Relaxed structures from a DFT study of interstitial H at the intrinsic stacking fault on (111) in SiC (F-43m)

They can include metastable forms, forms that only their symmetry keeps from distorting, and reference structures, such as a clean host or a free molecule. Many lattices were held, and may come from another functional. Learned potentials proposed many of the starting structures, and made any amorphous part.

A periodic cell with the fault and a point defect at one site (132 C, 1 H and 132 Si atoms, charge +1), relaxed in r2SCAN:
265
Lattice="9.2362 -5.3325 0 0 10.6651 0 0 0 27.6685" pbc="T T T"
C 7.698 -2.67 1.875
C 3.08 -0.004 1.875
C 6.159 -0.003 1.875
C 1.541 2.663 1.875
C 4.62 2.663 1.875
C 7.698 2.663 1.875
C 0.001 5.329 1.875
C 3.08 5.329 1.875
C 6.159 5.329 1.875
C 1.541 7.995 1.875
C 4.619 7.995 1.875
C 0.001 10.662 1.875
Si 4.619 -0.892 2.499
Si 7.698 -0.892 2.5
Si 0.001 1.774 2.5
Si 3.08 1.774 2.5
Si 6.159 1.774 2.5
Si 1.541 4.44 2.5
Si 4.62 4.44 2.5
Si 7.698 4.44 2.5
Si 0.001 7.106 2.499
Si 3.08 7.106 2.5
Si 6.159 7.107 2.5
Si 1.541 9.773 2.499
C 4.619 -0.893 4.388
C 7.698 -0.893 4.388
C 0.001 1.774 4.388
C 3.08 1.774 4.388
C 6.159 1.774 4.388
C 1.541 4.44 4.388
C 4.619 4.44 4.389
C 7.698 4.44 4.388
C 0.001 7.106 4.388
C 3.08 7.106 4.388
C 6.158 7.106 4.388
C 1.541 9.772 4.388
Si 6.158 -1.781 5.011
Si 1.541 0.885 5.01
Si 4.62 0.885 5.01
Si 7.698 0.885 5.011
Si 0.001 3.551 5.011
Si 3.08 3.551 5.011
Si 6.159 3.551 5.011
Si 1.541 6.217 5.01
Si 4.619 6.217 5.011
Si 7.698 6.218 5.01
Si 0.001 8.884 5.01
Si 3.08 8.883 5.01
C 6.157 -1.781 6.901
C 1.54 0.885 6.901
C 4.619 0.885 6.901
C 7.698 0.885 6.902
C 0.001 3.551 6.902
C 3.08 3.551 6.902
C 6.159 3.551 6.902
C 1.54 6.216 6.901
C 4.618 6.217 6.902
C 7.697 6.218 6.901
C 0.001 8.883 6.9
C 3.079 8.883 6.901
Si 7.696 -2.67 7.521
Si 3.08 -0.005 7.519
Si 6.158 -0.004 7.522
Si 1.54 2.662 7.521
Si 4.62 2.663 7.521
Si 7.698 2.662 7.522
Si 0.001 5.328 7.523
Si 3.079 5.328 7.523
Si 6.158 5.328 7.523
Si 1.54 7.993 7.519
Si 4.618 7.994 7.522
Si 0 10.661 7.519
C 7.695 -2.67 9.413
C 3.08 -0.006 9.412
C 6.158 -0.005 9.416
C 1.54 2.661 9.415
C 4.62 2.662 9.414
C 7.698 2.661 9.415
C 0.001 5.327 9.417
C 3.079 5.327 9.417
C 6.158 5.328 9.416
C 1.54 7.99 9.411
C 4.618 7.994 9.415
C 0 10.659 9.412
Si 9.232 -3.559 10.024
Si 4.62 -0.895 10.033
Si 7.697 -0.893 10.035
Si 3.082 1.773 10.026
Si 6.159 1.773 10.034
Si 1.54 4.438 10.037
Si 4.619 4.439 10.035
Si 7.696 4.438 10.033
Si 0 7.105 10.035
Si 3.079 7.105 10.035
Si 6.156 7.105 10.034
Si 1.54 9.765 10.019
C 9.231 -3.564 11.921
C 4.619 -0.895 11.928
C 7.696 -0.894 11.93
C 3.08 1.767 11.925
C 6.159 1.773 11.928
C 1.54 4.436 11.934
C 4.619 4.438 11.93
C 7.696 4.438 11.928
C 0.001 7.105 11.929
C 3.078 7.105 11.929
C 6.156 7.105 11.927
C 1.539 9.756 11.914
Si 1.535 0.86 12.474
Si 4.624 0.881 12.548
Si 7.689 6.214 12.548
Si 6.158 -1.784 12.556
Si 9.232 -1.783 12.552
Si 7.699 0.885 12.555
Si 6.158 3.549 12.556
Si 9.233 3.548 12.55
Si 3.084 3.55 12.551
Si 1.54 6.216 12.557
Si 4.616 6.218 12.555
Si 3.082 8.881 12.55
H 1.598 2.032 14.304
C 3.075 -1.76 14.449
C 1.527 0.927 14.408
C 4.649 0.874 14.447
C 7.667 6.208 14.447
C 0.01 8.909 14.449
C 6.161 -1.782 14.452
C 9.233 -1.792 14.458
C 7.709 0.892 14.45
C 3.085 3.54 14.459
C 6.158 3.551 14.452
C 1.541 6.217 14.452
C 4.608 6.224 14.45
Si 9.122 -3.549 15.129
Si 4.63 -0.899 15.091
Si 7.695 -0.883 15.089
Si 3.21 1.787 15.142
Si 6.181 1.778 15.09
Si 1.539 4.448 15.1
Si 7.689 4.437 15.09
Si 4.625 4.451 15.09
Si 0.009 7.113 15.088
Si 3.073 7.111 15.089
Si 6.138 7.11 15.09
Si 1.545 9.756 15.107
C 9.23 -3.559 16.986
C 1.542 -0.878 16.972
C 4.623 -0.89 16.978
C 7.699 -0.888 16.976
C 3.089 1.774 16.991
C 6.162 1.776 16.977
C 1.541 4.442 16.982
C 4.62 4.445 16.977
C 7.696 4.442 16.977
C 0.004 7.113 16.975
C 3.078 7.113 16.975
C 6.157 7.109 16.977
Si 3.086 -1.778 17.611
Si 6.162 -1.78 17.612
Si 1.539 0.889 17.615
Si 4.634 0.88 17.624
Si 7.702 0.889 17.611
Si -0.001 3.561 17.616
Si 3.083 3.564 17.618
Si 6.158 3.553 17.612
Si 9.233 3.555 17.61
Si 1.541 6.224 17.613
Si 4.617 6.223 17.612
Si 7.686 6.213 17.621
C 3.08 -1.777 19.488
C 6.16 -1.779 19.49
C 1.541 0.89 19.488
C 4.622 0.886 19.495
C 7.7 0.888 19.49
C 0.001 3.553 19.491
C 3.081 3.554 19.492
C 6.159 3.554 19.49
C 1.541 6.22 19.49
C 4.619 6.22 19.49
C 7.696 6.219 19.494
C 0.003 8.888 19.487
Si 4.62 -2.667 20.124
Si 7.698 -2.667 20.126
Si 0.001 -0.001 20.125
Si 3.081 -0.002 20.125
Si 6.162 -0.002 20.127
Si 1.541 2.667 20.126
Si 4.621 2.665 20.126
Si 7.699 2.665 20.123
Si 0.002 5.332 20.125
Si 3.08 5.333 20.126
Si 6.157 5.33 20.126
Si 1.541 7.998 20.124
C 7.698 -2.669 22.005
C 0.002 -0.002 22.004
C 3.08 -0.002 22.004
C 6.16 -0.003 22.005
C 1.541 2.664 22.004
C 4.62 2.664 22.005
C 7.699 2.664 22.003
C 0.002 5.33 22.005
C 3.08 5.33 22.005
C 6.158 5.33 22.005
C 1.541 7.997 22.003
C 4.619 7.997 22.003
Si 4.62 -0.891 22.635
Si 7.699 -0.891 22.637
Si 0.002 1.775 22.636
Si 3.08 1.775 22.636
Si 6.16 1.775 22.635
Si 1.541 4.442 22.636
Si 4.619 4.441 22.637
Si 7.698 4.442 22.635
Si 0.002 7.108 22.635
Si 3.08 7.108 22.635
Si 6.159 7.108 22.636
Si 1.541 9.774 22.636
C 4.62 -0.892 24.516
C 7.699 -0.892 24.517
C 0.002 1.774 24.517
C 3.08 1.774 24.517
C 6.159 1.775 24.516
C 1.541 4.441 24.517
C 4.619 4.441 24.517
C 7.698 4.441 24.516
C 0.001 7.107 24.516
C 3.08 7.107 24.516
C 6.159 7.107 24.517
C 1.541 9.773 24.517
Si 6.159 -1.781 25.146
Si 1.541 0.886 25.146
Si 4.62 0.886 25.146
Si 7.698 0.886 25.146
Si 0.002 3.552 25.147
Si 3.08 3.552 25.147
Si 6.159 3.552 25.146
Si 1.541 6.218 25.146
Si 4.619 6.218 25.146
Si 7.698 6.218 25.146
Si 0.001 8.885 25.146
Si 3.08 8.885 25.146
C 6.159 -1.781 27.03
C 1.541 0.885 27.03
C 4.62 0.885 27.03
C 7.698 0.885 27.03
C 0.002 3.552 27.031
C 3.08 3.551 27.031
C 6.159 3.552 27.03
C 1.541 6.218 27.03
C 4.62 6.218 27.03
C 7.698 6.218 27.03
C 0.002 8.884 27.03
C 3.08 8.884 27.03
Si 7.698 -2.67 27.657
Si 3.08 -0.004 27.657
Si 6.159 -0.003 27.657
Si 1.541 2.663 27.657
Si 4.62 2.663 27.657
Si 7.698 2.663 27.657
Si 0.002 5.329 27.657
Si 3.08 5.329 27.658
Si 6.159 5.329 27.657
Si 1.541 7.995 27.657
Si 4.62 7.995 27.657
Si 0.001 10.662 27.657

A periodic cell with the fault and a point defect at one site (132 C, 1 H and 132 Si atoms, charge +1), relaxed in r2SCAN:
265
Lattice="9.2362 -5.3325 0 0 10.6651 0 0 0 27.6685" pbc="T T T"
C 4.62 -2.658 1.873
C 7.68 -2.642 1.859
C 0.001 0.022 1.868
C 3.083 0.008 1.871
C 6.156 0.012 1.87
C 1.557 2.69 1.859
C 4.617 2.674 1.873
C 7.699 2.678 1.873
C 0.001 5.344 1.869
C 3.082 5.344 1.87
C 6.155 5.341 1.871
C 1.539 8.011 1.873
Si -0.001 1.844 2.333
Si 1.554 -0.882 2.496
Si 4.622 -0.882 2.499
Si 7.694 -0.864 2.491
Si 3.088 1.778 2.5
Si 6.158 1.787 2.499
Si 4.616 4.45 2.5
Si 1.545 4.468 2.491
Si 7.685 4.451 2.496
Si 0.001 7.122 2.499
Si 3.08 7.119 2.498
Si 6.149 7.11 2.5
H 0.011 0.827 3.764
C 6.15 -3.552 4.392
C 1.543 -0.882 4.393
C 4.62 -0.888 4.388
C 7.699 -0.899 4.379
C 0 1.72 4.428
C 3.087 1.78 4.392
C 6.162 1.775 4.387
C 1.54 4.434 4.379
C 4.618 4.444 4.388
C 7.695 4.45 4.393
C 0.001 7.112 4.387
C 3.076 7.107 4.386
Si 6.153 -1.776 5.024
Si 4.63 0.885 5.024
Si 7.7 0.89 5.02
Si 6.153 3.549 5.023
Si 0.002 3.581 5.004
Si 3.085 3.557 5.024
Si 1.538 6.222 5.02
Si 4.608 6.218 5.024
Si 0.001 8.884 5.028
Si 3.085 8.881 5.022
Si 1.613 0.867 5.083
Si 7.625 6.2 5.081
C 6.158 -1.78 6.904
C 1.549 0.881 6.932
C 4.62 0.885 6.906
C 7.699 0.883 6.9
C 0.001 3.531 6.88
C 6.158 3.55 6.905
C 3.08 3.552 6.904
C 1.54 6.215 6.901
C 4.618 6.217 6.906
C 7.689 6.214 6.931
C 0.002 8.884 6.906
C 3.081 8.883 6.905
Si 7.692 -2.669 7.542
Si 6.16 -0.003 7.539
Si 1.547 2.664 7.543
Si 4.619 2.662 7.54
Si 7.697 2.661 7.538
Si 0.001 5.326 7.529
Si 3.079 5.329 7.539
Si 1.542 7.993 7.538
Si 4.619 7.994 7.54
Si 0.001 10.654 7.549
Si 3.092 -0.011 7.553
Si 6.146 5.321 7.552
C 7.699 -2.669 9.418
C 3.083 -0.006 9.426
C 6.159 -0.003 9.418
C 1.539 2.664 9.418
C 4.618 2.663 9.419
C 7.698 2.662 9.417
C 0.001 5.323 9.41
C 3.079 5.329 9.418
C 6.156 5.326 9.425
C 1.541 7.994 9.417
C 4.62 7.995 9.419
C 0.001 10.661 9.423
Si 7.697 -0.892 10.05
Si 1.54 4.441 10.05
Si 0.001 7.104 10.046
Si 3.08 7.106 10.05
Si 4.622 -0.894 10.054
Si 0.001 1.774 10.051
Si 3.08 1.774 10.051
Si 6.158 1.774 10.05
Si 4.616 4.439 10.054
Si 7.697 4.438 10.053
Si 6.158 7.106 10.051
Si 1.542 9.77 10.053
C 4.621 -0.892 11.933
C 7.698 -0.891 11.929
C 0.001 1.775 11.93
C 3.079 1.775 11.93
C 6.158 1.775 11.93
C 1.54 4.441 11.929
C 4.618 4.44 11.932
C 7.698 4.44 11.931
C 0.001 7.105 11.927
C 3.08 7.107 11.93
C 6.16 7.107 11.93
C 1.541 9.772 11.931
Si 6.16 -1.78 12.566
Si 1.54 0.886 12.565
Si 4.619 0.886 12.566
Si 7.698 0.886 12.565
Si 0.001 3.553 12.565
Si 3.079 3.552 12.566
Si 6.158 3.552 12.566
Si 1.541 6.219 12.564
Si 4.619 6.219 12.566
Si 7.698 6.218 12.565
Si 0.002 8.883 12.565
Si 3.081 8.884 12.566
C 7.699 -4.445 14.452
C 3.081 -1.78 14.452
C 6.16 -1.779 14.453
C 1.541 0.887 14.452
C 4.62 0.888 14.452
C 7.699 0.888 14.451
C 0.001 3.554 14.451
C 3.08 3.553 14.452
C 6.159 3.553 14.452
C 1.541 6.22 14.451
C 4.62 6.22 14.452
C 0.002 8.885 14.451
Si 6.16 -3.556 15.084
Si 1.541 -0.89 15.084
Si 4.62 -0.89 15.084
Si 7.699 -0.89 15.084
Si 0.002 1.776 15.084
Si 3.08 1.776 15.084
Si 6.159 1.776 15.084
Si 1.541 4.443 15.084
Si 4.62 4.442 15.084
Si 7.699 4.442 15.084
Si 0.002 7.108 15.084
Si 3.081 7.108 15.084
C 6.159 -3.554 16.973
C 1.54 -0.888 16.972
C 4.619 -0.888 16.972
C 7.698 -0.888 16.973
C 0.001 1.778 16.973
C 3.08 1.778 16.973
C 6.159 1.778 16.973
C 1.541 4.444 16.973
C 4.62 4.444 16.973
C 7.698 4.444 16.973
C 0.002 7.11 16.973
C 3.08 7.111 16.973
Si 7.699 -4.443 17.598
Si 3.08 -1.777 17.598
Si 6.159 -1.776 17.598
Si 1.541 0.89 17.598
Si 4.62 0.89 17.598
Si 7.699 0.89 17.598
Si 0.001 3.556 17.598
Si 3.08 3.556 17.598
Si 6.159 3.556 17.598
Si 1.541 6.222 17.598
Si 4.619 6.222 17.598
Si 0.001 8.888 17.598
C 7.698 -4.441 19.484
C 3.08 -1.775 19.483
C 6.159 -1.775 19.484
C 1.541 0.892 19.484
C 4.62 0.892 19.484
C 7.699 0.892 19.484
C 0.002 3.558 19.484
C 3.08 3.558 19.484
C 6.159 3.558 19.483
C 1.541 6.225 19.484
C 4.62 6.225 19.484
C 0.001 8.891 19.484
Si 4.62 -2.663 20.108
Si 7.699 -2.663 20.108
Si 0.002 0.003 20.108
Si 3.08 0.003 20.108
Si 6.159 0.003 20.108
Si 1.541 2.67 20.108
Si 4.62 2.67 20.108
Si 7.698 2.67 20.108
Si 0.002 5.336 20.108
Si 3.081 5.336 20.108
Si 6.159 5.336 20.108
Si 1.541 8.002 20.108
C 4.62 -2.661 21.997
C 7.699 -2.661 21.997
C 0.001 0.005 21.997
C 3.08 0.005 21.997
C 6.159 0.005 21.997
C 1.541 2.672 21.997
C 4.62 2.672 21.997
C 7.699 2.671 21.997
C 0.002 5.338 21.997
C 3.081 5.338 21.997
C 6.159 5.338 21.996
C 1.541 8.004 21.997
Si 6.159 -3.55 22.618
Si 1.541 -0.884 22.619
Si 4.619 -0.883 22.619
Si 7.698 -0.883 22.618
Si 0.002 1.782 22.618
Si 3.081 1.783 22.618
Si 6.159 1.783 22.619
Si 1.541 4.45 22.619
Si 4.62 4.45 22.619
Si 7.698 4.449 22.619
Si 0.002 7.115 22.619
Si 3.081 7.116 22.619
C 6.158 -3.549 24.509
C 1.541 -0.884 24.511
C 4.618 -0.882 24.51
C 7.697 -0.882 24.51
C 0.001 1.783 24.51
C 3.08 1.784 24.51
C 6.158 1.783 24.51
C 7.698 4.449 24.51
C 1.541 4.45 24.51
C 4.621 4.451 24.51
C 0.001 7.116 24.511
C 3.08 7.116 24.511
Si 7.697 -4.438 25.127
Si 3.08 -1.772 25.132
Si 6.157 -1.77 25.127
Si 1.542 0.894 25.127
Si 4.619 0.895 25.131
Si 7.697 0.896 25.132
Si 0.001 3.562 25.126
Si 3.082 3.563 25.127
Si 6.159 3.561 25.132
Si 1.541 6.228 25.132
Si 4.619 6.228 25.131
Si 0.001 8.893 25.13
C 7.696 -4.436 27.023
C 3.079 -1.77 27.026
C 6.153 -1.767 27.021
C 1.542 0.897 27.023
C 4.619 0.897 27.025
C 7.697 0.897 27.026
C 0.001 3.564 27.022
C 3.085 3.566 27.021
C 6.159 3.562 27.026
C 1.541 6.23 27.026
C 4.62 6.23 27.025
C 0.001 8.893 27.025
Si 4.618 -2.659 27.647
Si 7.689 -2.653 27.622
Si 0.001 0.004 27.629
Si 3.083 0.006 27.645
Si 6.157 0.01 27.645
Si 1.549 2.679 27.622
Si 4.621 2.673 27.647
Si 7.697 2.674 27.648
Si 0.001 5.344 27.644
Si 3.081 5.343 27.645
Si 6.156 5.339 27.645
Si 1.541 8.007 27.648

A periodic cell with the fault and a point defect at one site (132 C, 1 H and 132 Si atoms, charge +1), relaxed in r2SCAN:
265
Lattice="9.2362 -5.3325 0 0 10.6651 0 0 0 27.6685" pbc="T T T"
H 0.798 0.538 1.265
C 4.618 -2.665 1.878
C 7.69 -2.66 1.883
C 0.051 0.026 1.913
C 3.075 -0.003 1.883
C 6.158 0.006 1.877
C 1.531 2.666 1.885
C 4.616 2.667 1.877
C 7.706 2.676 1.869
C -0.001 5.335 1.878
C 3.082 5.332 1.877
C 6.165 5.339 1.869
C 1.541 7.991 1.882
Si 6.152 -3.549 2.514
Si 4.626 -0.888 2.513
Si 7.694 -0.876 2.514
Si 3.081 1.78 2.519
Si 6.156 1.782 2.51
Si 4.618 4.442 2.51
Si 7.672 4.436 2.495
Si 1.542 4.453 2.513
Si 0.002 7.107 2.514
Si 3.087 7.103 2.514
Si 9.216 -3.476 2.578
Si 1.593 9.727 2.566
C 6.16 -3.552 4.394
C 1.551 -0.892 4.419
C 4.623 -0.886 4.395
C 7.7 -0.884 4.396
C 0.002 1.79 4.424
C 3.082 1.78 4.397
C 6.163 1.783 4.391
C 1.543 4.448 4.395
C 4.624 4.447 4.39
C 7.717 4.458 4.371
C 0.003 7.113 4.394
C 3.083 7.112 4.396
Si 7.695 -4.436 5.034
Si 3.094 -1.781 5.041
Si 6.161 -1.774 5.03
Si 1.549 0.894 5.039
Si 4.624 0.892 5.028
Si 7.699 0.893 5.029
Si 0.004 3.573 5.044
Si 3.083 3.56 5.028
Si 6.163 3.56 5.019
Si 1.544 6.225 5.029
Si 4.621 6.223 5.029
Si 0.006 8.885 5.032
C 7.699 -4.443 6.909
C 3.085 -1.776 6.915
C 6.161 -1.776 6.909
C 1.543 0.892 6.913
C 4.622 0.892 6.907
C 7.699 0.892 6.909
C 0.003 3.561 6.916
C 3.082 3.558 6.907
C 6.165 3.56 6.9
C 1.542 6.225 6.909
C 4.621 6.223 6.909
C 0.001 8.89 6.908
Si 4.623 -2.666 7.544
Si 7.699 -2.663 7.543
Si 0.002 0.002 7.542
Si 3.084 0.003 7.544
Si 6.16 0.002 7.541
Si 1.544 2.671 7.544
Si 4.623 2.67 7.537
Si 7.699 2.668 7.541
Si 0.002 5.338 7.545
Si 3.081 5.335 7.541
Si 6.159 5.335 7.541
Si 1.542 8.001 7.542
C 4.621 -2.665 9.423
C 7.699 -2.665 9.422
C 0.002 0.002 9.422
C 3.081 0.002 9.422
C 6.159 0.002 9.421
C 1.542 2.669 9.423
C 4.621 2.669 9.418
C 7.698 2.668 9.421
C 0.002 5.336 9.424
C 3.08 5.335 9.421
C 6.159 5.334 9.421
C 1.541 8.001 9.422
Si 6.16 -3.554 10.052
Si 1.541 -0.887 10.052
Si 4.62 -0.887 10.052
Si 7.698 -0.887 10.052
Si 0.002 1.779 10.052
Si 3.082 1.78 10.051
Si 6.159 1.779 10.051
Si 1.541 4.446 10.052
Si 4.62 4.446 10.051
Si 7.698 4.445 10.051
Si 0.001 7.113 10.052
Si 3.08 7.112 10.052
C 6.159 -3.554 11.934
C 1.54 -0.887 11.933
C 4.619 -0.888 11.934
C 7.698 -0.888 11.933
C 0.001 1.779 11.933
C 3.08 1.779 11.933
C 6.158 1.779 11.932
C 1.54 4.445 11.934
C 4.619 4.445 11.933
C 7.698 4.445 11.933
C 0.001 7.112 11.934
C 3.079 7.111 11.933
Si 7.698 -4.443 12.566
Si 3.08 -1.776 12.566
Si 6.158 -1.777 12.566
Si 1.541 0.89 12.566
Si 4.619 0.89 12.566
Si 7.697 0.89 12.566
Si 0.001 3.556 12.566
Si 3.08 3.556 12.566
Si 6.158 3.556 12.566
Si 1.54 6.223 12.566
Si 4.619 6.222 12.566
Si 0.001 8.889 12.566
C 7.696 -4.444 14.455
C 3.078 -1.777 14.455
C 6.157 -1.777 14.455
C 1.539 0.889 14.455
C 4.617 0.889 14.455
C 7.696 0.889 14.455
C -0.001 3.555 14.455
C 3.078 3.555 14.455
C 6.157 3.555 14.455
C 1.538 6.222 14.455
C 4.617 6.221 14.455
C -0.001 8.888 14.455
Si 6.156 -3.555 15.085
Si 9.235 -3.555 15.084
Si 1.538 -0.889 15.084
Si 4.617 -0.889 15.085
Si 7.696 -0.889 15.085
Si 3.078 1.778 15.084
Si 6.156 1.778 15.085
Si 9.235 1.778 15.085
Si 1.538 4.444 15.084
Si 4.617 4.444 15.084
Si 7.696 4.444 15.085
Si 3.078 7.11 15.085
C 9.233 -3.556 16.976
C 4.615 -0.889 16.976
C 7.694 -0.89 16.976
C 3.076 1.777 16.976
C 6.155 1.777 16.976
C 9.233 1.777 16.976
C 1.537 4.443 16.976
C 4.615 4.443 16.976
C 7.694 4.443 16.976
C 3.076 7.109 16.976
C 6.155 7.109 16.976
C 1.536 9.776 16.976
Si 6.154 -1.778 17.599
Si 9.233 -1.779 17.598
Si 1.536 0.888 17.599
Si 4.615 0.888 17.599
Si 7.694 0.888 17.599
Si 3.076 3.554 17.599
Si 6.154 3.554 17.599
Si 9.233 3.554 17.598
Si 1.536 6.22 17.599
Si 4.615 6.22 17.599
Si 7.694 6.22 17.598
Si 3.076 8.887 17.598
C 6.152 -1.779 19.487
C 9.231 -1.78 19.487
C 1.535 0.887 19.487
C 4.613 0.887 19.487
C 7.692 0.886 19.487
C 3.074 3.553 19.487
C 6.152 3.553 19.487
C 9.231 3.553 19.487
C 1.534 6.219 19.487
C 4.613 6.22 19.487
C 7.692 6.219 19.487
C 3.074 8.886 19.487
Si 7.692 -2.668 20.109
Si 3.074 -0.002 20.109
Si 6.152 -0.002 20.11
Si 9.231 -0.003 20.109
Si 1.535 2.664 20.109
Si 4.613 2.664 20.11
Si 7.691 2.664 20.109
Si 3.074 5.331 20.11
Si 6.152 5.331 20.109
Si 9.231 5.33 20.108
Si 1.534 7.997 20.109
Si 4.612 7.997 20.109
C 7.689 -2.669 22
C 3.073 -0.003 22.001
C 6.151 -0.003 22.002
C 9.229 -0.005 22
C 1.533 2.663 22.001
C 4.612 2.663 22.002
C 7.69 2.662 22
C 3.072 5.329 22.002
C 6.15 5.33 22.001
C 9.229 5.329 22
C 1.532 7.995 22
C 4.61 7.996 22.001
Si 9.229 -3.557 22.617
Si 4.612 -0.892 22.623
Si 7.69 -0.892 22.622
Si 3.073 1.775 22.62
Si 6.15 1.774 22.622
Si 9.229 1.772 22.617
Si 1.533 4.441 22.622
Si 4.61 4.441 22.622
Si 7.689 4.44 22.617
Si 3.072 7.107 22.622
Si 6.148 7.108 22.618
Si 1.534 9.773 22.617
C 9.227 -3.558 24.513
C 4.611 -0.893 24.517
C 7.689 -0.893 24.515
C 3.072 1.774 24.516
C 6.149 1.773 24.516
C 9.228 1.767 24.511
C 1.532 4.44 24.516
C 4.609 4.44 24.516
C 7.688 4.439 24.512
C 3.07 7.106 24.515
C 6.145 7.109 24.512
C 1.532 9.771 24.513
Si 6.15 -1.78 25.138
Si 9.228 -1.779 25.136
Si 1.534 0.887 25.12
Si 4.611 0.884 25.138
Si 7.687 0.883 25.136
Si 6.147 3.549 25.135
Si 9.229 3.54 25.112
Si 3.07 3.552 25.138
Si 1.533 6.216 25.138
Si 4.607 6.217 25.136
Si 7.681 6.222 25.114
Si 3.073 8.882 25.136
C 6.152 -1.783 27.033
C 9.227 -1.779 27.03
C 1.521 0.878 27.028
C 4.608 0.884 27.032
C 7.688 0.882 27.029
C 3.069 3.549 27.033
C 6.147 3.55 27.028
C 9.225 3.527 27.017
C 1.532 6.218 27.032
C 4.607 6.218 27.029
C 7.671 6.223 27.019
C 3.073 8.881 27.03
Si 9.183 5.296 27.498
Si 7.678 2.652 27.65
Si 6.135 5.325 27.649
Si 7.692 -2.66 27.659
Si 3.079 -0.014 27.655
Si 6.15 -0.005 27.657
Si 9.229 0 27.658
Si 1.527 2.676 27.654
Si 4.608 2.661 27.658
Si 3.071 5.329 27.657
Si 1.544 7.99 27.659
Si 4.614 7.994 27.658
